Relaxed structures from a DFT study of hexafluorobutadiene adsorbed on bare rutile TiO2(110)

They can include metastable forms and reference structures, such as a clean host or a free molecule. Learned potentials proposed many of the starting structures, and made any amorphous part.

A slab (C4F6H12O78Ti36), relaxed in r2SCAN+rVV10 with the first 54 atoms held:
136
Lattice="10.9719 0 0 3.3121 10.4601 0 0 0 31" pbc="T T F"
H 0.693 0.504 5
H 3.074 2.247 5
H 5.455 3.991 5
H 7.835 5.734 5
H 10.216 7.477 5
H 12.597 9.221 5
H 6.201 1.511 5.433
O 2.484 1.582 5.391
O 4.865 3.325 5.391
H 8.581 3.255 5.433
H 10.962 4.998 5.433
O 7.245 5.068 5.391
H 2.371 6.741 5.433
O 9.626 6.812 5.391
H 4.751 8.485 5.433
O 12.007 8.555 5.391
H 7.132 10.228 5.433
O 3.415 10.299 5.391
O 6.676 0.872 6.001
O 9.057 2.615 6.001
O 11.438 4.358 6.001
O 2.846 6.102 6.001
O 5.227 7.845 6.001
O 7.608 9.588 6.001
Ti 0 0 7.27
Ti 5.486 0 7.27
O 9.032 0.152 7.27
O 4.321 1.591 7.27
Ti 2.381 1.743 7.27
Ti 7.867 1.743 7.27
O 11.413 1.895 7.27
O 6.701 3.335 7.27
Ti 4.761 3.487 7.27
Ti 10.247 3.487 7.27
O 2.821 3.639 7.27
O 9.082 5.078 7.27
Ti 1.656 5.23 7.27
Ti 7.142 5.23 7.27
O 5.202 5.382 7.27
O 11.463 6.821 7.27
Ti 4.037 6.973 7.27
Ti 9.523 6.973 7.27
O 7.583 7.125 7.27
O 2.871 8.565 7.27
Ti 6.417 8.717 7.27
Ti 11.903 8.717 7.27
O 9.963 8.869 7.27
O 5.252 10.308 7.27
O 6.676 0.872 8.538
O 9.057 2.615 8.538
O 11.438 4.358 8.538
O 2.846 6.102 8.538
O 5.227 7.845 8.538
O 7.608 9.588 8.538
O 2.407 1.721 9.312
O 4.788 3.467 9.311
O 7.174 5.219 9.319
O 9.538 6.949 9.32
O 11.929 8.697 9.314
O 3.338 10.437 9.314
O 8.643 0.698 10.526
Ti 1.213 0.855 10.469
O 11.023 2.438 10.542
Ti 3.597 2.605 10.468
Ti 9.062 2.59 10.519
O 2.428 4.182 10.526
Ti 5.976 4.357 10.476
Ti 11.469 4.353 10.526
O 4.798 5.925 10.545
Ti 8.348 6.092 10.503
Ti 10.723 7.833 10.473
O 9.578 9.425 10.546
Ti 13.111 9.571 10.474
Ti 6.684 0.852 10.581
O 4.758 1.025 10.58
O 7.132 2.767 10.564
O 9.51 4.503 10.592
Ti 2.872 6.096 10.575
O 11.884 6.247 10.563
O 7.19 7.674 10.568
O 3.29 7.985 10.581
O 5.68 9.735 10.584
Ti 5.249 7.834 10.667
Ti 7.622 9.572 10.666
O 2.405 1.73 11.857
O 4.76 3.487 11.859
O 7.12 5.235 11.863
O 9.54 7.003 11.864
O 11.913 8.726 11.866
O 3.329 10.443 11.859
O 9.072 2.515 12.529
O 11.534 4.327 12.533
O 6.732 0.843 12.569
O 2.866 6.053 12.563
O 5.253 7.812 12.57
O 7.648 9.564 12.572
Ti 10.299 3.414 13.529
Ti 2.414 1.714 13.644
Ti 4.77 3.478 13.646
Ti 3.34 10.429 13.648
O 9.112 5.043 13.707
Ti 7.181 5.191 13.67
Ti 9.569 6.91 13.662
Ti 11.915 8.715 13.655
Ti 7.756 1.631 13.909
O 11.45 1.856 13.91
O 6.692 3.314 13.92
Ti 1.815 5.31 13.9
O 11.492 6.825 13.932
O 9.092 0.121 14.017
O 4.317 1.607 13.972
O 2.842 3.579 14.009
O 5.252 5.311 13.99
Ti 4.114 6.985 14.027
O 7.665 7.038 14.015
O 2.868 8.581 13.974
Ti 6.457 8.678 14.017
O 10.025 8.8 14.009
O 5.244 10.33 13.998
Ti 8.781 10.392 14.027
O 6.697 0.859 15.101
O 9.155 2.817 15.1
O 11.277 4.298 15.133
O 2.873 6.085 15.093
O 5.27 7.825 15.114
O 7.624 9.558 15.116
F 7.457 4.946 16.027
F 9.938 5.797 16.145
C 10.515 4.508 16.19
C 9.332 3.425 16.303
C 8.052 4.009 16.833
F 9.758 2.492 17.223
F 11.219 4.516 17.335
C 7.39 3.725 17.951
F 6.248 4.293 18.246
F 7.77 2.885 18.868

A slab (C4F6H12O78Ti36), relaxed in r2SCAN+rVV10 with the first 54 atoms held:
136
Lattice="10.9719 0 0 3.3121 10.4601 0 0 0 31" pbc="T T F"
H 0.693 0.504 5
H 3.074 2.247 5
H 5.455 3.991 5
H 7.835 5.734 5
H 10.216 7.477 5
H 12.597 9.221 5
H 6.201 1.511 5.433
O 2.484 1.582 5.391
O 4.865 3.325 5.391
H 8.581 3.255 5.433
H 10.962 4.998 5.433
O 7.245 5.068 5.391
H 2.371 6.741 5.433
O 9.626 6.812 5.391
H 4.751 8.485 5.433
O 12.007 8.555 5.391
H 7.132 10.228 5.433
O 3.415 10.299 5.391
O 6.676 0.872 6.001
O 9.057 2.615 6.001
O 11.438 4.358 6.001
O 2.846 6.102 6.001
O 5.227 7.845 6.001
O 7.608 9.588 6.001
Ti 0 0 7.27
Ti 5.486 0 7.27
O 9.032 0.152 7.27
O 4.321 1.591 7.27
Ti 2.381 1.743 7.27
Ti 7.867 1.743 7.27
O 11.413 1.895 7.27
O 6.701 3.335 7.27
Ti 4.761 3.487 7.27
Ti 10.247 3.487 7.27
O 2.821 3.639 7.27
O 9.082 5.078 7.27
Ti 1.656 5.23 7.27
Ti 7.142 5.23 7.27
O 5.202 5.382 7.27
O 11.463 6.821 7.27
Ti 4.037 6.973 7.27
Ti 9.523 6.973 7.27
O 7.583 7.125 7.27
O 2.871 8.565 7.27
Ti 6.417 8.717 7.27
Ti 11.903 8.717 7.27
O 9.963 8.869 7.27
O 5.252 10.308 7.27
O 6.676 0.872 8.538
O 9.057 2.615 8.538
O 11.438 4.358 8.538
O 2.846 6.102 8.538
O 5.227 7.845 8.538
O 7.608 9.588 8.538
O 2.406 1.728 9.313
O 4.784 3.469 9.316
O 7.16 5.213 9.313
O 9.545 6.963 9.312
O 11.922 8.705 9.315
O 3.331 10.444 9.313
Ti 1.209 0.859 10.47
O 11.022 2.443 10.533
Ti 3.592 2.603 10.475
Ti 5.972 4.346 10.478
Ti 11.437 4.337 10.521
O 4.806 5.926 10.537
Ti 2.873 6.1 10.527
Ti 8.347 6.098 10.468
Ti 10.731 7.841 10.477
Ti 13.108 9.583 10.48
O 8.646 0.711 10.561
O 4.745 1.02 10.582
Ti 9.062 2.6 10.601
O 7.136 2.77 10.577
O 2.429 4.186 10.556
O 9.509 4.514 10.554
O 11.886 6.252 10.578
O 7.176 7.668 10.555
Ti 5.249 7.841 10.587
O 3.291 7.995 10.556
O 9.568 9.419 10.564
O 5.668 9.73 10.575
Ti 6.688 0.858 10.664
Ti 7.626 9.581 10.666
O 9.51 6.978 11.846
O 0.015 0 11.867
O 2.394 1.72 11.855
O 4.791 3.474 11.861
O 7.156 5.223 11.871
O 11.914 8.735 11.86
O 11.422 4.29 12.528
O 2.914 6.107 12.534
O 6.702 0.856 12.571
O 9.103 2.619 12.576
O 5.229 7.805 12.57
O 7.625 9.564 12.57
Ti 1.666 5.208 13.526
Ti 2.395 1.737 13.644
Ti 9.54 6.956 13.634
Ti 4.771 3.479 13.652
Ti 7.159 5.214 13.661
Ti 11.933 8.693 13.655
Ti 3.331 10.451 13.656
O 2.845 3.616 13.846
O 11.475 6.803 13.776
Ti 10.142 3.386 13.945
Ti 4.186 7.051 13.921
O 9.084 0.098 13.987
O 4.3 1.631 14.01
Ti 7.838 1.693 14.023
O 11.459 1.862 14.001
O 6.692 3.359 13.981
O 9.09 5.094 13.988
O 5.231 5.338 14.002
O 7.628 7.069 13.987
O 2.875 8.572 13.967
Ti 6.486 8.739 14.026
O 10.023 8.787 14.021
O 5.243 10.332 13.974
Ti 8.818 10.447 14.019
O 6.69 0.844 15.113
O 9.07 2.598 15.106
O 11.581 4.45 15.109
O 2.695 6.042 15.119
O 5.247 7.835 15.099
O 7.638 9.581 15.114
F 11.875 8.125 16.213
C 11.842 5.031 16.322
C 2.375 5.525 16.303
F 3.156 4.432 16.579
C 10.804 6.08 16.689
C 10.846 7.412 16.657
F 9.661 5.535 17.126
F 9.869 8.181 17.052
F 11.741 4.085 17.311
F 2.599 6.392 17.317

A slab (C4F6H12O78Ti36, net moment 1.8 μB), relaxed in r2SCAN+rVV10 with the first 54 atoms held:
136
Lattice="10.9719 0 0 3.3121 10.4601 0 0 0 31" pbc="T T F"
H 0.693 0.504 5
H 3.074 2.247 5
H 5.455 3.991 5
H 7.835 5.734 5
H 10.216 7.477 5
H 12.597 9.221 5
H 6.201 1.511 5.433
O 2.484 1.582 5.391
O 4.865 3.325 5.391
H 8.581 3.255 5.433
H 10.962 4.998 5.433
O 7.245 5.068 5.391
H 2.371 6.741 5.433
O 9.626 6.812 5.391
H 4.751 8.485 5.433
O 12.007 8.555 5.391
H 7.132 10.228 5.433
O 3.415 10.299 5.391
O 6.676 0.872 6.001
O 9.057 2.615 6.001
O 11.438 4.358 6.001
O 2.846 6.102 6.001
O 5.227 7.845 6.001
O 7.608 9.588 6.001
Ti 0 0 7.27
Ti 5.486 0 7.27
O 9.032 0.152 7.27
O 4.321 1.591 7.27
Ti 2.381 1.743 7.27
Ti 7.867 1.743 7.27
O 11.413 1.895 7.27
O 6.701 3.335 7.27
Ti 4.761 3.487 7.27
Ti 10.247 3.487 7.27
O 2.821 3.639 7.27
O 9.082 5.078 7.27
Ti 1.656 5.23 7.27
Ti 7.142 5.23 7.27
O 5.202 5.382 7.27
O 11.463 6.821 7.27
Ti 4.037 6.973 7.27
Ti 9.523 6.973 7.27
O 7.583 7.125 7.27
O 2.871 8.565 7.27
Ti 6.417 8.717 7.27
Ti 11.903 8.717 7.27
O 9.963 8.869 7.27
O 5.252 10.308 7.27
O 6.676 0.872 8.538
O 9.057 2.615 8.538
O 11.438 4.358 8.538
O 2.846 6.102 8.538
O 5.227 7.845 8.538
O 7.608 9.588 8.538
O 2.404 1.721 9.308
O 4.789 3.469 9.308
O 7.17 5.218 9.315
O 9.54 6.953 9.316
O 11.927 8.695 9.31
O 3.339 10.44 9.31
O 8.644 0.694 10.523
Ti 1.216 0.852 10.474
O 11.024 2.436 10.545
Ti 3.598 2.603 10.465
Ti 9.063 2.588 10.521
O 2.43 4.179 10.524
Ti 5.975 4.358 10.48
Ti 11.47 4.351 10.529
O 4.799 5.922 10.548
Ti 8.349 6.09 10.499
Ti 10.723 7.835 10.477
O 9.58 9.422 10.549
Ti 13.113 9.57 10.471
Ti 6.684 0.854 10.591
O 4.754 1.028 10.578
O 7.129 2.77 10.566
O 9.507 4.507 10.589
Ti 2.869 6.095 10.585
O 11.882 6.25 10.565
O 7.191 7.671 10.565
O 3.287 7.989 10.578
O 5.678 9.738 10.584
Ti 5.249 7.832 10.676
Ti 7.623 9.57 10.674
O 2.406 1.732 11.851
O 4.759 3.485 11.853
O 7.121 5.236 11.858
O 9.537 7.001 11.858
O 11.914 8.726 11.86
O 3.326 10.441 11.853
O 9.072 2.518 12.523
O 11.532 4.327 12.528
O 6.732 0.844 12.567
O 2.863 6.053 12.563
O 5.251 7.813 12.57
O 7.647 9.566 12.571
Ti 10.298 3.415 13.529
Ti 2.413 1.716 13.643
Ti 4.77 3.478 13.645
Ti 3.338 10.429 13.646
O 9.113 5.041 13.707
Ti 7.179 5.192 13.67
Ti 9.566 6.912 13.66
Ti 11.916 8.714 13.654
Ti 7.758 1.633 13.914
O 11.447 1.859 13.905
O 6.693 3.313 13.92
Ti 1.81 5.308 13.906
O 11.491 6.821 13.933
O 9.089 0.124 14.015
O 4.318 1.605 13.972
O 2.839 3.582 14.009
O 5.249 5.315 13.988
Ti 4.112 6.984 14.03
O 7.661 7.041 14.013
O 2.869 8.579 13.973
Ti 6.454 8.681 14.022
O 10.022 8.802 14.007
O 5.244 10.329 13.998
Ti 8.781 10.393 14.03
O 6.697 0.861 15.103
O 9.156 2.81 15.096
O 11.272 4.296 15.135
O 2.87 6.084 15.095
O 5.268 7.824 15.117
O 7.623 9.559 15.118
F 7.459 4.951 16.021
C 10.509 4.503 16.193
F 9.935 5.791 16.153
C 9.325 3.419 16.301
C 8.038 3.997 16.82
F 9.746 2.486 17.223
F 11.213 4.503 17.338
C 7.345 3.679 17.91
F 6.193 4.235 18.188
F 7.704 2.817 18.814

A slab (C4F6H12O78Ti36, net moment 1.2 μB), relaxed in r2SCAN+rVV10 with the first 54 atoms held:
136
Lattice="10.9719 0 0 3.3121 10.4601 0 0 0 31" pbc="T T F"
H 0.693 0.504 5
H 3.074 2.247 5
H 5.455 3.991 5
H 7.835 5.734 5
H 10.216 7.477 5
H 12.597 9.221 5
H 6.201 1.511 5.433
O 2.484 1.582 5.391
O 4.865 3.325 5.391
H 8.581 3.255 5.433
H 10.962 4.998 5.433
O 7.245 5.068 5.391
H 2.371 6.741 5.433
O 9.626 6.812 5.391
H 4.751 8.485 5.433
O 12.007 8.555 5.391
H 7.132 10.228 5.433
O 3.415 10.299 5.391
O 6.676 0.872 6.001
O 9.057 2.615 6.001
O 11.438 4.358 6.001
O 2.846 6.102 6.001
O 5.227 7.845 6.001
O 7.608 9.588 6.001
Ti 0 0 7.27
Ti 5.486 0 7.27
O 9.032 0.152 7.27
O 4.321 1.591 7.27
Ti 2.381 1.743 7.27
Ti 7.867 1.743 7.27
O 11.413 1.895 7.27
O 6.701 3.335 7.27
Ti 4.761 3.487 7.27
Ti 10.247 3.487 7.27
O 2.821 3.639 7.27
O 9.082 5.078 7.27
Ti 1.656 5.23 7.27
Ti 7.142 5.23 7.27
O 5.202 5.382 7.27
O 11.463 6.821 7.27
Ti 4.037 6.973 7.27
Ti 9.523 6.973 7.27
O 7.583 7.125 7.27
O 2.871 8.565 7.27
Ti 6.417 8.717 7.27
Ti 11.903 8.717 7.27
O 9.963 8.869 7.27
O 5.252 10.308 7.27
O 6.676 0.872 8.538
O 9.057 2.615 8.538
O 11.438 4.358 8.538
O 2.846 6.102 8.538
O 5.227 7.845 8.538
O 7.608 9.588 8.538
O 2.406 1.728 9.311
O 4.784 3.47 9.313
O 7.16 5.213 9.311
O 9.545 6.963 9.31
O 11.922 8.705 9.313
O 3.332 10.444 9.311
Ti 1.21 0.857 10.47
O 11.024 2.441 10.534
Ti 3.593 2.602 10.475
Ti 5.973 4.346 10.478
Ti 11.44 4.335 10.523
O 4.808 5.924 10.538
Ti 2.873 6.102 10.53
Ti 8.348 6.096 10.467
Ti 10.731 7.841 10.477
Ti 13.107 9.584 10.479
O 8.647 0.708 10.561
O 4.744 1.022 10.582
Ti 9.064 2.601 10.604
O 7.134 2.772 10.578
O 2.43 4.184 10.557
O 9.507 4.516 10.555
O 11.884 6.254 10.58
O 7.178 7.666 10.555
Ti 5.249 7.839 10.591
O 3.289 7.997 10.558
O 9.57 9.417 10.564
O 5.667 9.732 10.575
Ti 6.688 0.858 10.668
Ti 7.626 9.579 10.668
O 9.509 6.978 11.847
O 0.015 -0.001 11.867
O 2.395 1.72 11.856
O 4.791 3.474 11.862
O 7.156 5.224 11.871
O 11.914 8.736 11.86
O 11.423 4.289 12.53
O 2.915 6.106 12.536
O 6.703 0.855 12.574
O 9.103 2.618 12.578
O 5.23 7.805 12.572
O 7.625 9.563 12.573
Ti 1.667 5.207 13.527
Ti 2.396 1.736 13.643
Ti 9.541 6.955 13.633
Ti 4.772 3.479 13.651
Ti 7.159 5.214 13.66
Ti 11.933 8.694 13.655
Ti 3.332 10.45 13.656
O 2.846 3.615 13.848
O 11.475 6.803 13.775
Ti 10.142 3.385 13.945
Ti 4.186 7.051 13.924
O 9.085 0.098 13.988
O 4.3 1.63 14.01
Ti 7.837 1.692 14.026
O 11.46 1.862 14.002
O 6.692 3.358 13.981
O 9.09 5.093 13.987
O 5.231 5.337 14.003
O 7.629 7.067 13.989
O 2.875 8.572 13.967
Ti 6.487 8.738 14.027
O 10.023 8.786 14.021
O 5.244 10.332 13.975
Ti 8.817 10.445 14.02
O 6.69 0.842 15.116
O 9.071 2.598 15.108
O 11.581 4.452 15.111
O 2.695 6.042 15.12
O 5.247 7.835 15.101
O 7.637 9.581 15.116
F 11.876 8.128 16.202
C 11.839 5.035 16.322
C 2.374 5.527 16.306
F 3.154 4.436 16.585
C 10.802 6.087 16.686
C 10.846 7.419 16.651
F 9.871 8.191 17.045
F 9.657 5.543 17.12
F 11.736 4.091 17.313
F 2.595 6.398 17.318
